Relaxed crystal structures

Y3Ru2Cd (P4/mmm), relaxed in r2SCAN:
{"group": "P4/mmm", "cell": {"a": 3.436, "c": 11.08}, "sites": [["Y", "1a", 0, 0, 0], ["Y", "2g", 0, 0, 0.3004], ["Ru", "2h", 0.5, 0.5, 0.1575], ["Cd", "1d", 0.5, 0.5, 0.5]]}

SrPdSb (P-6m2), relaxed in r2SCAN:
{"group": "P-6m2", "cell": {"a": 4.554, "c": 4.558}, "sites": [["Sr", "1a", 0, 0, 0], ["Pd", "1d", "1/3", "2/3", 0.5], ["Sb", "1f", "2/3", "1/3", 0.5]]}

NaHfSe2 (P-3m1), relaxed in r2SCAN:
{"group": "P-3m1", "cell": {"a": 3.773, "c": 7.244}, "sites": [["Na", "1a", 0, 0, 0], ["Hf", "1b", 0, 0, 0.5], ["Se", "2d", "1/3", "2/3", 0.2782]]}

NaHfSe2 (R-3m), relaxed in r2SCAN:
{"group": "R-3m", "cell": {"a": 3.795, "c": 21.294}, "sites": [["Na", "3a", 0, 0, 0], ["Hf", "3b", 0, 0, 0.5], ["Se", "6c", 0, 0, 0.2413]]}

ScPd2Al (Fm-3m), no spin, relaxed in r2SCAN:
{"group": "Fm-3m", "cell": {"a": 6.356}, "sites": [["Sc", "4a", 0, 0, 0], ["Al", "4b", 0.5, 0.5, 0.5], ["Pd", "8c", 0.25, 0.25, 0.25]]}
